Relaxed surfaces of CsPN2 (C2/c)

Miller indices refer to the conventional cell with roughly a = 6.6 Å, b = 11.1 Å, c = 4.6 Å, beta = 109.0°. A slab's termination, or an adsorbate's site, needn't be the most stable one. Unless it was free, the lattice is the bulk crystal's, which may come from another functional.

A (010) slab (6 Cs, 12 N and 6 P atoms), relaxed in r2SCAN:
24
Lattice="4.5407 0 0 2.1696 6.2521 0 0 0 31.0306" pbc="T T F"
Cs 3.405 0 8.287
N 1.088 2.232 9.09
N 3.352 4.02 9.09
P 2.22 3.126 9.917
P 4.49 3.126 9.906
N 3.36 2.24 10.751
N 5.62 4.012 10.751
Cs 1.135 0 11.68
Cs 4.49 3.126 13.766
N 2.263 0.87 14.665
N 2.177 5.382 14.665
P 1.135 0 15.527
P 3.405 0 15.503
N 4.533 0.87 16.365
N 4.447 5.382 16.365
Cs 2.22 3.126 17.265
Cs 3.405 0 19.351
N 1.09 2.24 20.28
N 3.35 4.012 20.28
P 2.22 3.126 21.125
P 4.49 3.126 21.113
N 3.359 2.232 21.941
N 5.622 4.02 21.941
Cs 1.135 0 22.744

A (110) slab (6 Cs, 12 N and 6 P atoms), relaxed in r2SCAN:
24
Lattice="4.5407 0 0 1.0848 6.4021 0 0 0 31.0508" pbc="T T F"
Cs 3.142 4.545 8.354
N 3.329 1.075 8.908
N 1.057 2.646 9.679
P 4.47 1.477 10.04
P 2.202 1.495 10.054
N 1.073 0.335 10.447
N 3.344 1.889 11.203
Cs 4.516 4.877 11.979
Cs 1.148 1.518 13.626
N 2.263 4.564 14.349
N 4.533 6.044 15.185
P 1.135 4.886 15.531
P 3.405 4.865 15.519
N 4.548 3.708 15.866
N 2.278 5.187 16.701
Cs 2.308 1.831 17.425
Cs 4.565 4.875 19.072
N 4.653 1.46 19.848
N 2.382 3.014 20.604
P 1.254 1.854 20.997
P 3.526 1.872 21.011
N 2.399 0.703 21.372
N 4.667 2.274 22.143
Cs 1.399 5.206 22.696
